Relaxed structures: Pm-3m TiRu(110) on Pm-3m TiTc(110)

1 cell of TiRu(110) on 1 of TiTc(110), with [001] along [001]; the film is strained by +0.8% and +0.8% in the plane and −0.4% along its normal. The learned potential PET-MAD placed the film on the substrate, for up to three pairs of terminations. DFT then relaxed up to 6 Å on each side of the interface, with the rest of the substrate held and the rest of the film rigid, and the same atoms of each slab alone.

The interface (6 Ru, 6 Tc and 12 Ti atoms), relaxed in r2SCAN+rVV10:
24
Lattice="3.088 0 0 0 4.3672 0 0 0 38.4" pbc="T T F"
Tc 1.546 4.365 7.346
Ti 0.002 2.178 7.407
Tc 1.547 2.183 9.475
Ti 0.004 4.366 9.494
Ti 3.086 2.183 11.654
Tc 1.544 4.367 11.651
Ti 3.084 0 13.821
Tc 1.54 2.184 13.81
Tc 1.538 0.001 15.991
Ti 3.082 2.184 15.992
Ti 3.081 0.001 18.141
Tc 1.537 2.185 18.185
Ti 3.081 2.185 20.286
Ru 1.536 0.002 20.358
Ti 3.078 0.002 22.445
Ru 1.535 2.186 22.494
Ru 1.534 0.002 24.628
Ti 3.08 2.186 24.609
Ru 1.536 2.186 26.745
Ti 3.077 0.003 26.77
Ru 1.537 0.002 28.905
Ti 3.083 2.186 28.972
Ru 1.543 2.184 30.918
Ti 3.084 0.003 31.08

The slab of Pm-3m TiTc(110) alone (6 Tc and 6 Ti atoms), relaxed in r2SCAN+rVV10:
12
Lattice="3.088 0 0 0 4.3672 0 0 0 24" pbc="T T F"
Tc 1.546 4.365 6.604
Ti 0.002 2.178 6.665
Tc 1.547 2.183 8.732
Ti 0.004 4.366 8.752
Ti 3.086 2.183 10.912
Tc 1.544 4.367 10.909
Tc 1.542 2.183 13.085
Ti 3.087 4.367 13.064
Tc 1.542 0 15.267
Ti 3.087 2.183 15.252
Ti 3.087 4.366 17.343
Tc 1.543 2.184 17.418

The strained slab of Pm-3m TiRu(110) alone (6 Ru and 6 Ti atoms), relaxed in r2SCAN+rVV10:
12
Lattice="3.088 0 0 0 4.3672 0 0 0 24" pbc="T T F"
Ti 3.077 2.188 6.639
Ru 1.535 0.006 6.777
Ti 3.076 0.005 8.747
Ru 1.533 2.189 8.791
Ru 1.532 0.005 10.932
Ti 3.076 2.189 10.92
Ru 1.533 2.189 13.048
Ti 3.074 0.005 13.073
Ru 1.535 0.005 15.208
Ti 3.081 2.189 15.275
Ru 1.541 2.187 17.221
Ti 3.082 0.006 17.382
